Relaxed point defects in Nb5Si3 (I4/mcm)

Each is one defect in a periodic cell, named by the atoms that it adds and removes. Nearby atoms may have rearranged, and its site needn't be the most stable one. Unless it was free, the lattice is the bulk crystal's, which may come from another functional.

One Nb vacancy (Nb29Si18), relaxed in r2SCAN:
47
Lattice="0 10.0497 0 -10.0497 0 0 5.0248 -5.0248 7.595" pbc="T T T"
Nb -9.258 2.167 0.005
Nb -7.192 4.233 0.005
Nb -2.858 5.817 0.005
Nb -0.792 7.883 0.005
Si -1.642 3.383 0.063
Si -8.408 6.667 0.063
Nb -5.025 0 1.266
Si 0 0 1.266
Si -5.025 5.025 1.266
Nb -2.209 -0.762 2.549
Nb -7.841 0.762 2.549
Nb -0.792 2.167 2.527
Nb -5.787 2.816 2.549
Si -8.408 3.383 2.469
Nb -2.858 4.233 2.527
Nb -7.192 5.817 2.527
Si -1.642 6.667 2.469
Nb -4.263 7.234 2.549
Nb 0.792 7.883 2.527
Si -6.655 -1.63 2.556
Si -3.395 1.63 2.556
Nb 0 5.025 3.566
Si 0 0 3.801
Si -5.025 5.025 3.801
Nb -5.025 0 3.887
Nb -0.781 -2.194 5.039
Nb 0.781 2.194 5.039
Si -1.623 3.402 4.98
Nb 2.831 4.244 5.039
Nb -2.831 5.806 5.039
Si 1.623 6.648 4.98
Nb -5.806 -2.831 5.088
Si -3.402 -1.623 5.147
Nb 2.194 -0.781 5.088
Nb -2.194 0.781 5.088
Si 3.402 1.623 5.147
Nb -4.244 2.831 5.088
Nb 0 5.025 6.24
Si 0 0 6.326
Si -5.025 5.025 6.326
Nb -5.025 0 6.561
Nb 2.816 -4.263 7.578
Si -1.63 -3.395 7.571
Nb 0.762 -2.209 7.578
Nb -0.762 2.209 7.578
Si 1.63 3.395 7.571
Nb -2.816 4.263 7.578

One Si vacancy (Nb30Si17), relaxed in r2SCAN:
47
Lattice="0 10.0497 0 -10.0497 0 0 5.0248 -5.0248 7.595" pbc="T T T"
Nb -2.172 0.761 0.035
Si -6.677 1.639 0
Nb -9.289 2.172 0.035
Nb -4.247 2.823 0.002
Si -1.639 3.372 0
Nb -7.227 4.247 0.002
Nb -2.823 5.803 0.002
Si -8.411 6.677 0
Nb -5.803 7.227 0.002
Nb -0.761 7.877 0.035
Si -3.372 8.411 0
Nb -7.877 9.289 0.035
Nb -5.025 0 1.266
Si -5.025 5.025 1.266
Nb 0 5.025 1.266
Si -6.677 -1.639 2.532
Nb -2.172 -0.761 2.496
Nb -7.877 0.761 2.496
Si -3.372 1.639 2.532
Nb -0.761 2.172 2.496
Nb -5.803 2.823 2.53
Si 1.639 3.372 2.532
Nb -2.823 4.247 2.53
Nb -7.227 5.803 2.53
Si -1.639 6.677 2.532
Nb -4.247 7.227 2.53
Nb 0.761 7.877 2.496
Nb -5.025 0 3.798
Si 0 0 3.754
Si -5.025 5.025 3.804
Nb 0 5.025 3.798
Nb -5.79 -2.823 5.05
Nb -0.765 -2.201 5.077
Si -3.368 -1.656 5.063
Nb 2.201 -0.765 5.077
Nb -2.201 0.765 5.077
Si -6.681 1.656 5.063
Nb 0.765 2.201 5.077
Nb -4.259 2.823 5.05
Si -1.656 3.368 5.063
Nb 2.823 4.259 5.05
Nb -2.823 5.79 5.05
Si 1.656 6.681 5.063
Nb -5.025 0 6.329
Si 0 0 6.323
Nb 0 5.025 6.329
Si -5.025 5.025 6.373
